Relaxed structures from a DFT study of SiPh(OMe)3 adsorbed on bare Cu2O(111)

They can include metastable forms and reference structures, such as a clean host or a free molecule. Learned potentials proposed many of the starting structures, and made any amorphous part.

A slab (9 C, 64 Cu, 14 H, 35 O and 1 Si atoms), relaxed in r2SCAN+rVV10 with the first 48 atoms held:
123
Lattice="11.9648 0 0 -5.9824 10.3618 0 0 0 33" pbc="T T F"
O 3.5 1.739 5
O 9.482 1.739 5
O 0.509 6.92 5
O 6.491 6.92 5
Cu -1.04 2.603 5.627
Cu 4.942 2.603 5.627
Cu -4.031 7.784 5.627
Cu 1.951 7.784 5.627
Cu 3.378 0.077 5.687
Cu 9.361 0.077 5.687
Cu 2.124 2.662 5.716
Cu 8.107 2.662 5.716
Cu 0.387 5.258 5.687
Cu 6.369 5.258 5.687
Cu -0.867 7.843 5.716
Cu 5.116 7.843 5.716
O 0.505 3.472 6.111
O 6.487 3.472 6.111
O -2.486 8.653 6.111
O 3.496 8.653 6.111
Cu -2.011 4.684 6.224
Cu 3.971 4.684 6.224
Cu -5.002 9.865 6.224
Cu 0.98 9.865 6.224
O -0.15 0.395 7.472
O 5.833 0.395 7.472
O -3.141 5.576 7.472
O 2.841 5.576 7.472
Cu 0.05 3.676 7.914
Cu 6.032 3.676 7.914
Cu -2.941 8.857 7.914
Cu 3.041 8.857 7.914
Cu 1.334 1.229 8.211
Cu 4.325 1.218 8.158
Cu 7.316 1.229 8.211
Cu 10.307 1.218 8.158
Cu -1.658 6.41 8.211
Cu 1.334 6.399 8.158
Cu 4.325 6.41 8.211
Cu 7.316 6.399 8.158
Cu 2.772 3.872 8.253
Cu 8.754 3.872 8.253
Cu -0.219 9.053 8.253
Cu 5.763 9.053 8.253
O 2.842 2.11 8.836
O 8.824 2.11 8.836
O -0.149 7.291 8.836
O 5.833 7.291 8.836
O -3.39 8.945 9.721
O -0.191 3.842 9.754
O 5.809 3.856 9.756
O 2.816 9.048 9.76
Cu 5.736 2.101 10.348
Cu 1.26 9.886 10.345
Cu -1.696 4.713 10.442
Cu 1.341 4.717 10.386
Cu -1.882 9.821 10.374
Cu -0.179 2.128 10.503
Cu 4.329 4.704 10.49
Cu 7.292 4.676 10.524
Cu -3.301 7.256 10.512
Cu 2.84 7.328 10.474
Cu -4.803 9.872 10.505
Cu 4.281 9.904 10.539
Cu -0.237 7.604 10.62
Cu 2.925 2.071 10.655
Cu 8.873 2.092 10.659
Cu 5.719 7.181 10.657
O 5.648 0.332 10.892
O 2.826 5.585 11.139
O -3.184 5.534 11.234
O -0.243 0.435 11.288
Cu -0.085 5.81 12.249
O -0.284 7.695 12.444
O 2.979 2.058 12.486
O 8.999 2.112 12.491
O 5.581 7.071 12.484
Cu 6.411 0.692 12.591
Cu 1.415 3.068 12.569
Cu -1.416 3.079 12.665
Cu 2.722 0.257 12.766
Cu 4.082 8.073 12.836
Cu 7.101 8.05 12.803
Cu -1.963 8.326 12.78
Cu 4.61 2.805 12.915
Cu 5.769 5.29 12.883
Cu -2.465 5.484 12.945
Cu 2.32 5.495 12.919
Cu 1.273 8.527 12.902
Cu 8.83 0.351 12.979
Cu 7.419 2.892 13
Cu 0.081 0.769 13.12
O 0.012 4.157 13.236
O -3.488 8.978 13.491
O 5.976 3.691 13.691
O 2.811 9.05 13.669
O 1.522 5.303 14.693
O -1.506 5.455 14.651
H 1.602 1.883 14.872
C 0.552 1.646 15.03
Si -0.052 4.544 14.979
H -2.918 6.885 15.101
H -5.043 9.872 15.108
C 0.183 0.287 15.178
H 2.525 7.044 15.175
C -0.373 2.692 15.295
C 2.285 6.086 15.641
C -2.109 6.362 15.611
H 4.545 9.297 15.636
C 4.85 10.332 15.559
C 10.318 2.325 15.728
C 9.931 0.985 15.838
H 3.205 5.546 15.874
H 9.589 3.098 15.956
H -1.371 7.086 15.952
H 8.919 0.737 16.136
H -2.487 5.8 16.463
H 1.703 6.257 16.541
O -0.1 5.001 16.605
H 1.54 3.875 17.27
C 0.578 4.278 17.611
H -0.028 3.438 17.966
H 0.773 4.949 18.451

A slab (9 C, 64 Cu, 14 H, 35 O and 1 Si atoms), relaxed in r2SCAN+rVV10 with the first 48 atoms held:
123
Lattice="11.9648 0 0 -5.9824 10.3618 0 0 0 33" pbc="T T F"
O 3.5 1.739 5
O 9.482 1.739 5
O 0.509 6.92 5
O 6.491 6.92 5
Cu -1.04 2.603 5.627
Cu 4.942 2.603 5.627
Cu -4.031 7.784 5.627
Cu 1.951 7.784 5.627
Cu 3.378 0.077 5.687
Cu 9.361 0.077 5.687
Cu 2.124 2.662 5.716
Cu 8.107 2.662 5.716
Cu 0.387 5.258 5.687
Cu 6.369 5.258 5.687
Cu -0.867 7.843 5.716
Cu 5.116 7.843 5.716
O 0.505 3.472 6.111
O 6.487 3.472 6.111
O -2.486 8.653 6.111
O 3.496 8.653 6.111
Cu -2.011 4.684 6.224
Cu 3.971 4.684 6.224
Cu -5.002 9.865 6.224
Cu 0.98 9.865 6.224
O -0.15 0.395 7.472
O 5.833 0.395 7.472
O -3.141 5.576 7.472
O 2.841 5.576 7.472
Cu 0.05 3.676 7.914
Cu 6.032 3.676 7.914
Cu -2.941 8.857 7.914
Cu 3.041 8.857 7.914
Cu 1.334 1.229 8.211
Cu 4.325 1.218 8.158
Cu 7.316 1.229 8.211
Cu 10.307 1.218 8.158
Cu -1.658 6.41 8.211
Cu 1.334 6.399 8.158
Cu 4.325 6.41 8.211
Cu 7.316 6.399 8.158
Cu 2.772 3.872 8.253
Cu 8.754 3.872 8.253
Cu -0.219 9.053 8.253
Cu 5.763 9.053 8.253
O 2.842 2.11 8.836
O 8.824 2.11 8.836
O -0.149 7.291 8.836
O 5.833 7.291 8.836
O 5.749 4.02 9.723
O -0.228 3.8 9.751
O 2.747 8.938 9.759
O -3.204 8.955 9.759
Cu -1.73 9.92 10.342
Cu 1.257 9.888 10.346
Cu -0.203 2.042 10.38
Cu 5.752 2.284 10.387
Cu -1.733 4.672 10.444
Cu 1.277 4.643 10.481
Cu 4.246 4.779 10.519
Cu 7.257 4.795 10.501
Cu 2.746 7.245 10.533
Cu -4.675 9.83 10.47
Cu 4.252 9.792 10.451
Cu 8.506 1.915 10.614
Cu -3.176 7.273 10.557
Cu 2.923 2.081 10.659
Cu -0.217 7.203 10.654
Cu 5.829 7.401 10.66
O 5.749 0.507 10.895
O 11.746 0.316 11.101
O 2.715 5.535 11.275
O -3.176 5.551 11.261
Cu 10.099 2.718 12.268
O 8.422 1.837 12.441
O 2.997 2.07 12.491
O -0.253 7.058 12.483
O 5.827 7.587 12.486
Cu 1.328 2.843 12.644
Cu -0.224 5.209 12.571
Cu -0.212 10.042 12.601
Cu 7.098 3.046 12.778
Cu 4.436 3.166 12.809
Cu 5.828 5.777 12.794
Cu 8.401 0.076 12.925
Cu 3.086 0.281 12.928
Cu -0.396 0.767 12.883
Cu 1.224 8.052 12.943
Cu 4.175 8.297 12.854
Cu -4.525 8.368 12.885
Cu -2.737 4.942 12.966
Cu -1.677 8.106 12.98
Cu 2.422 5.421 13.133
O -0.36 3.445 13.232
O 5.83 4.116 13.47
O 2.663 8.826 13.695
O -3.045 9.016 13.688
O -0.691 1.509 14.648
O -2.108 4.222 14.696
H 0.619 6.059 14.872
Si -0.667 3.228 14.975
C 1.406 5.324 15.033
H 7.84 4.348 15.13
H 2.951 6.848 15.127
H 5.077 9.889 15.144
C 2.737 5.783 15.186
C 1.058 3.972 15.298
C 10.93 0.497 15.627
C 3.737 4.873 15.573
C 2.077 3.123 15.726
C 8.794 4.45 15.655
H 4.764 5.204 15.651
C 3.403 3.558 15.842
H 9.891 0.61 15.932
H 1.849 2.084 15.948
H 4.176 2.857 16.137
H -3.077 5.462 16.054
H 11.581 0.582 16.494
H 8.848 3.719 16.457
O -1.045 2.933 16.594
H -0.883 4.916 17.256
C -0.804 3.881 17.612
H 0.196 3.751 18.036
H -1.543 3.741 18.405

A slab (9 C, 64 Cu, 14 H, 35 O and 1 Si atoms), relaxed in r2SCAN+rVV10 with the first 48 atoms held:
123
Lattice="11.9648 0 0 -5.9824 10.3618 0 0 0 33" pbc="T T F"
O 3.5 1.739 5
O 9.482 1.739 5
O 0.509 6.92 5
O 6.491 6.92 5
Cu -1.04 2.603 5.627
Cu 4.942 2.603 5.627
Cu -4.031 7.784 5.627
Cu 1.951 7.784 5.627
Cu 3.378 0.077 5.687
Cu 9.361 0.077 5.687
Cu 2.124 2.662 5.716
Cu 8.107 2.662 5.716
Cu 0.387 5.258 5.687
Cu 6.369 5.258 5.687
Cu -0.867 7.843 5.716
Cu 5.116 7.843 5.716
O 0.505 3.472 6.111
O 6.487 3.472 6.111
O -2.486 8.653 6.111
O 3.496 8.653 6.111
Cu -2.011 4.684 6.224
Cu 3.971 4.684 6.224
Cu -5.002 9.865 6.224
Cu 0.98 9.865 6.224
O -0.15 0.395 7.472
O 5.833 0.395 7.472
O -3.141 5.576 7.472
O 2.841 5.576 7.472
Cu 0.05 3.676 7.914
Cu 6.032 3.676 7.914
Cu -2.941 8.857 7.914
Cu 3.041 8.857 7.914
Cu 1.334 1.229 8.211
Cu 4.325 1.218 8.158
Cu 7.316 1.229 8.211
Cu 10.307 1.218 8.158
Cu -1.658 6.41 8.211
Cu 1.334 6.399 8.158
Cu 4.325 6.41 8.211
Cu 7.316 6.399 8.158
Cu 2.772 3.872 8.253
Cu 8.754 3.872 8.253
Cu -0.219 9.053 8.253
Cu 5.763 9.053 8.253
O 2.842 2.11 8.836
O 8.824 2.11 8.836
O -0.149 7.291 8.836
O 5.833 7.291 8.836
O 5.728 4.025 9.721
O -0.209 3.805 9.754
O -3.203 8.942 9.758
O 2.746 8.931 9.758
Cu -1.732 9.913 10.341
Cu 1.261 9.896 10.334
Cu -0.188 2.044 10.384
Cu 5.735 2.288 10.389
Cu 4.253 9.784 10.446
Cu 1.28 4.641 10.531
Cu -1.714 4.67 10.451
Cu 4.221 4.788 10.512
Cu 7.251 4.781 10.491
Cu -3.17 7.255 10.547
Cu -4.672 9.82 10.476
Cu 8.494 1.935 10.611
Cu 2.75 7.242 10.551
Cu 2.881 2.053 10.658
Cu -0.16 7.168 10.654
Cu 5.844 7.377 10.661
O 5.743 0.508 10.888
O 11.744 0.308 11.095
O -3.178 5.532 11.249
O 2.714 5.543 11.323
Cu 10.114 2.717 12.238
O 8.406 1.882 12.434
O 2.931 2.02 12.489
O -0.143 7.018 12.483
O 5.855 7.526 12.491
Cu 1.254 2.809 12.614
Cu -0.138 9.99 12.564
Cu -0.211 5.197 12.686
Cu 7.042 3.047 12.763
Cu 4.399 3.101 12.754
Cu 5.767 5.725 12.832
Cu 4.218 8.284 12.842
Cu 8.438 0.122 12.907
Cu 3.076 0.219 12.872
Cu -0.407 0.765 12.875
Cu 1.312 8.045 12.945
Cu -4.478 8.288 12.854
Cu -2.779 4.913 12.959
Cu -1.59 8.046 12.953
Cu 2.99 5.425 13.198
O -0.399 3.436 13.287
O 5.747 4.059 13.503
O -2.985 8.944 13.626
O 2.733 8.886 13.675
O -0.61 1.491 14.663
O -2.27 4.11 14.682
Si -0.795 3.204 15.024
H 7.67 4.242 15.073
H 2.195 2.787 15.155
C 2 3.853 15.24
H 4.117 4.349 15.191
C 3.103 4.736 15.187
H 5.662 9.888 15.176
C 2.874 6.125 15.272
H 3.707 6.819 15.305
C 0.694 4.321 15.385
C 1.567 6.598 15.495
C 11.213 0.421 15.63
C 8.611 4.311 15.622
C 0.507 5.708 15.552
H 1.407 7.662 15.62
H -0.496 6.103 15.69
H 10.159 0.25 15.844
H 8.704 5.307 16.063
H 8.642 3.55 16.396
H -0.221 0.67 16.545
O -1.243 2.805 16.597
C -1.03 3.603 17.739
H -1.51 4.586 17.661
H 0.037 3.766 17.921
H -1.457 3.085 18.601

A slab (9 C, 64 Cu, 14 H, 35 O and 1 Si atoms), relaxed in r2SCAN+rVV10 with the first 48 atoms held:
123
Lattice="11.9648 0 0 -5.9824 10.3618 0 0 0 33" pbc="T T F"
O 3.5 1.739 5
O 9.482 1.739 5
O 0.509 6.92 5
O 6.491 6.92 5
Cu -1.04 2.603 5.627
Cu 4.942 2.603 5.627
Cu -4.031 7.784 5.627
Cu 1.951 7.784 5.627
Cu 3.378 0.077 5.687
Cu 9.361 0.077 5.687
Cu 2.124 2.662 5.716
Cu 8.107 2.662 5.716
Cu 0.387 5.258 5.687
Cu 6.369 5.258 5.687
Cu -0.867 7.843 5.716
Cu 5.116 7.843 5.716
O 0.505 3.472 6.111
O 6.487 3.472 6.111
O -2.486 8.653 6.111
O 3.496 8.653 6.111
Cu -2.011 4.684 6.224
Cu 3.971 4.684 6.224
Cu -5.002 9.865 6.224
Cu 0.98 9.865 6.224
O -0.15 0.395 7.472
O 5.833 0.395 7.472
O -3.141 5.576 7.472
O 2.841 5.576 7.472
Cu 0.05 3.676 7.914
Cu 6.032 3.676 7.914
Cu -2.941 8.857 7.914
Cu 3.041 8.857 7.914
Cu 1.334 1.229 8.211
Cu 4.325 1.218 8.158
Cu 7.316 1.229 8.211
Cu 10.307 1.218 8.158
Cu -1.658 6.41 8.211
Cu 1.334 6.399 8.158
Cu 4.325 6.41 8.211
Cu 7.316 6.399 8.158
Cu 2.772 3.872 8.253
Cu 8.754 3.872 8.253
Cu -0.219 9.053 8.253
Cu 5.763 9.053 8.253
O 2.842 2.11 8.836
O 8.824 2.11 8.836
O -0.149 7.291 8.836
O 5.833 7.291 8.836
O 5.723 4.011 9.722
O -0.212 3.78 9.755
O 2.761 8.943 9.761
O -3.213 8.951 9.756
Cu -1.73 9.903 10.338
Cu 1.269 9.896 10.339
Cu -0.196 2.021 10.394
Cu 5.728 2.273 10.386
Cu -1.71 4.665 10.439
Cu 1.278 4.641 10.494
Cu 4.222 4.786 10.506
Cu 7.243 4.781 10.491
Cu -3.176 7.263 10.533
Cu -4.678 9.818 10.497
Cu 4.263 9.79 10.469
Cu 8.474 1.96 10.61
Cu 2.753 7.257 10.559
Cu 2.881 1.989 10.653
Cu -0.14 7.191 10.657
Cu 5.836 7.377 10.661
O 5.746 0.494 10.89
O 11.749 0.305 11.15
O -3.173 5.538 11.22
O 2.707 5.543 11.295
Cu 10.095 2.712 12.251
O 8.37 1.926 12.435
O 2.912 1.923 12.484
O -0.105 7.045 12.488
O 5.849 7.527 12.49
Cu 1.255 2.773 12.571
Cu -0.171 9.99 12.577
Cu -0.163 5.22 12.658
Cu 4.349 3.043 12.757
Cu 6.989 3.069 12.775
Cu 5.768 5.719 12.796
Cu 4.232 8.325 12.841
Cu 3.081 0.136 12.909
Cu 8.423 0.164 12.9
Cu -0.405 0.783 12.931
Cu -2.772 4.942 12.931
Cu -4.477 8.253 12.884
Cu -1.573 8.021 12.996
Cu 1.332 8.072 12.984
Cu 2.59 5.064 13.12
O -0.388 3.449 13.239
O 5.658 4.061 13.479
O -2.985 8.873 13.687
O 2.751 8.937 13.678
O -2.264 4.15 14.645
O -0.653 1.577 14.7
H 2.364 3.168 14.864
Si -0.762 3.322 14.981
C 2.063 4.201 15.028
H 7.779 4.734 15.1
H 4.119 4.897 15.099
C 3.073 5.182 15.174
H 4.325 10.193 15.164
C 0.701 4.502 15.3
C 8.623 4.269 15.611
C 2.714 6.486 15.555
H 3.473 7.255 15.629
C 10.986 0.535 15.652
C 0.406 5.794 15.735
C 1.391 6.782 15.839
H 11.907 0.024 15.939
H 8.329 3.282 15.964
H -0.622 6.056 15.967
H 1.119 7.788 16.138
H 10.499 0.962 16.523
H 8.946 4.876 16.454
O -1.194 3.146 16.605
H 0.586 2.257 17.268
C -0.239 2.893 17.613
H 0.193 3.827 17.985
H -0.734 2.381 18.442

A slab (9 C, 64 Cu, 14 H, 35 O and 1 Si atoms), relaxed in r2SCAN+rVV10 with the first 48 atoms held:
123
Lattice="11.9648 0 0 -5.9824 10.3618 0 0 0 33" pbc="T T F"
O 3.5 1.739 5
O 9.482 1.739 5
O 0.509 6.92 5
O 6.491 6.92 5
Cu -1.04 2.603 5.627
Cu 4.942 2.603 5.627
Cu -4.031 7.784 5.627
Cu 1.951 7.784 5.627
Cu 3.378 0.077 5.687
Cu 9.361 0.077 5.687
Cu 2.124 2.662 5.716
Cu 8.107 2.662 5.716
Cu 0.387 5.258 5.687
Cu 6.369 5.258 5.687
Cu -0.867 7.843 5.716
Cu 5.116 7.843 5.716
O 0.505 3.472 6.111
O 6.487 3.472 6.111
O -2.486 8.653 6.111
O 3.496 8.653 6.111
Cu -2.011 4.684 6.224
Cu 3.971 4.684 6.224
Cu -5.002 9.865 6.224
Cu 0.98 9.865 6.224
O -0.15 0.395 7.472
O 5.833 0.395 7.472
O -3.141 5.576 7.472
O 2.841 5.576 7.472
Cu 0.05 3.676 7.914
Cu 6.032 3.676 7.914
Cu -2.941 8.857 7.914
Cu 3.041 8.857 7.914
Cu 1.334 1.229 8.211
Cu 4.325 1.218 8.158
Cu 7.316 1.229 8.211
Cu 10.307 1.218 8.158
Cu -1.658 6.41 8.211
Cu 1.334 6.399 8.158
Cu 4.325 6.41 8.211
Cu 7.316 6.399 8.158
Cu 2.772 3.872 8.253
Cu 8.754 3.872 8.253
Cu -0.219 9.053 8.253
Cu 5.763 9.053 8.253
O 2.842 2.11 8.836
O 8.824 2.11 8.836
O -0.149 7.291 8.836
O 5.833 7.291 8.836
O -0.273 3.933 9.733
O 2.742 9.096 9.735
O 5.778 3.706 9.751
O -3.226 8.829 9.757
Cu 4.296 4.697 10.279
Cu 1.252 4.796 10.344
Cu -4.68 9.841 10.305
Cu 4.272 9.965 10.328
Cu 5.739 1.965 10.423
Cu -0.202 2.202 10.402
Cu 2.775 7.373 10.409
Cu 7.258 4.538 10.535
Cu -1.765 4.709 10.537
Cu -3.24 7.134 10.547
Cu -1.76 9.7 10.505
Cu 1.223 9.855 10.49
Cu 2.683 1.819 10.64
Cu 8.934 2.038 10.651
Cu 5.75 7.009 10.653
Cu -0.193 7.291 10.665
O -0.165 0.439 10.942
O 2.804 5.616 10.948
O 5.673 0.267 11.208
O 8.681 5.44 11.343
Cu 2.946 4.442 12.415
Cu 5.828 9.631 12.43
O 2.507 1.489 12.459
O 9.038 1.982 12.483
O 5.609 6.642 12.469
O -0.165 7.325 12.503
Cu 7.313 2.684 12.587
Cu -1.407 2.992 12.745
Cu 5.502 4.816 12.749
Cu 1.443 8.209 12.735
Cu 9.048 0.166 12.808
Cu 4.084 2.364 12.823
Cu -0.068 5.514 12.82
Cu -1.86 7.96 12.836
Cu 1.267 2.76 12.892
Cu 4.272 7.829 12.887
Cu -3.574 10.073 12.914
Cu 6.032 0.389 13.029
Cu 7.094 7.631 12.952
Cu 8.851 4.997 13.175
O 5.667 3.087 13.274
O -0.005 3.854 13.519
O 2.95 8.868 13.506
O -3.412 8.432 13.645
O 6.201 0.538 14.979
H -1.745 4.173 15.124
C 9.143 4.311 15.159
C 8.59 5.61 15.2
H -2.738 6.489 15.165
H -0.31 8.908 15.214
H 1.447 9.248 15.218
H 8.74 2.203 15.343
H 3.239 0.568 15.397
C 8.299 3.195 15.383
C 7.216 5.767 15.475
H 6.799 6.767 15.527
C 6.943 3.353 15.64
C 0.472 9.583 15.568
O 4.29 2.344 15.718
C 6.414 4.663 15.688
H 2.276 2.013 15.765
Si 5.839 1.89 15.908
H 5.355 4.8 15.883
C 3.194 1.477 16.009
H 0.447 9.661 16.651
H 3.186 1.197 17.066
O 6.061 1.309 17.425
H 6.687 2.951 18.541
C 5.932 2.16 18.558
H 4.94 2.621 18.595
H 6.074 1.553 19.451

A slab (64 Cu and 32 O atoms), relaxed in r2SCAN+rVV10 with the first 48 atoms held:
96
Lattice="11.9648 0 0 -5.9824 10.3618 0 0 0 26" pbc="T T F"
O 3.5 1.739 5
O 9.482 1.739 5
O 0.509 6.92 5
O 6.491 6.92 5
Cu -1.04 2.603 5.627
Cu 4.942 2.603 5.627
Cu -4.031 7.784 5.627
Cu 1.951 7.784 5.627
Cu 3.378 0.077 5.687
Cu 9.361 0.077 5.687
Cu 2.124 2.662 5.716
Cu 8.107 2.662 5.716
Cu 0.387 5.258 5.687
Cu 6.369 5.258 5.687
Cu -0.867 7.843 5.716
Cu 5.116 7.843 5.716
O 0.505 3.472 6.111
O 6.487 3.472 6.111
O -2.486 8.653 6.111
O 3.496 8.653 6.111
Cu -2.011 4.684 6.224
Cu 3.971 4.684 6.224
Cu -5.002 9.865 6.224
Cu 0.98 9.865 6.224
O -0.15 0.395 7.472
O 5.833 0.395 7.472
O -3.141 5.576 7.472
O 2.841 5.576 7.472
Cu 0.05 3.676 7.914
Cu 6.032 3.676 7.914
Cu -2.941 8.857 7.914
Cu 3.041 8.857 7.914
Cu 1.334 1.229 8.211
Cu 4.325 1.218 8.158
Cu 7.316 1.229 8.211
Cu 10.307 1.218 8.158
Cu -1.658 6.41 8.211
Cu 1.334 6.399 8.158
Cu 4.325 6.41 8.211
Cu 7.316 6.399 8.158
Cu 2.772 3.872 8.253
Cu 8.754 3.872 8.253
Cu -0.219 9.053 8.253
Cu 5.763 9.053 8.253
O 2.842 2.11 8.836
O 8.824 2.11 8.836
O -0.149 7.291 8.836
O 5.833 7.291 8.836
O -0.261 3.787 9.727
O 5.715 3.784 9.739
O -3.248 8.915 9.737
O 2.762 8.975 9.744
Cu -1.765 4.726 10.271
Cu 1.261 4.718 10.256
Cu -1.754 9.871 10.298
Cu 1.262 9.871 10.347
Cu 4.3 9.883 10.276
Cu -0.223 2.06 10.402
Cu 5.751 2.055 10.431
Cu 4.246 4.697 10.421
Cu 7.205 4.656 10.426
Cu -3.228 7.197 10.45
Cu 2.738 7.253 10.44
Cu -4.72 9.784 10.442
Cu 8.702 1.845 10.671
Cu 2.837 1.852 10.668
Cu -0.232 6.937 10.667
Cu 5.716 7.158 10.664
O -0.198 0.345 11.097
O 5.739 0.316 11.06
O 2.728 5.531 11.102
O 8.711 5.477 11.131
Cu 9.112 4.071 12.348
Cu -0.341 9.205 12.262
Cu 2.388 4.147 12.36
O -0.281 6.251 12.432
O 2.901 1.433 12.489
O 8.562 1.386 12.488
O 5.605 7.041 12.507
Cu 5.045 9.869 12.639
Cu 4.309 2.582 12.801
Cu 7.17 2.558 12.795
Cu 5.66 5.215 12.76
Cu 7.245 7.826 12.807
Cu -2.971 9.982 12.822
Cu -0.27 4.45 12.894
Cu -1.713 7.335 12.874
Cu 1.285 2.145 12.987
Cu 10.191 2.065 13.014
Cu 1.096 7.365 12.953
Cu 4 7.746 13.017
Cu 2.549 9.971 12.983
O 5.749 3.518 13.343
O -3.103 8.305 13.457
O -0.256 2.795 13.643
O 2.432 8.314 13.689
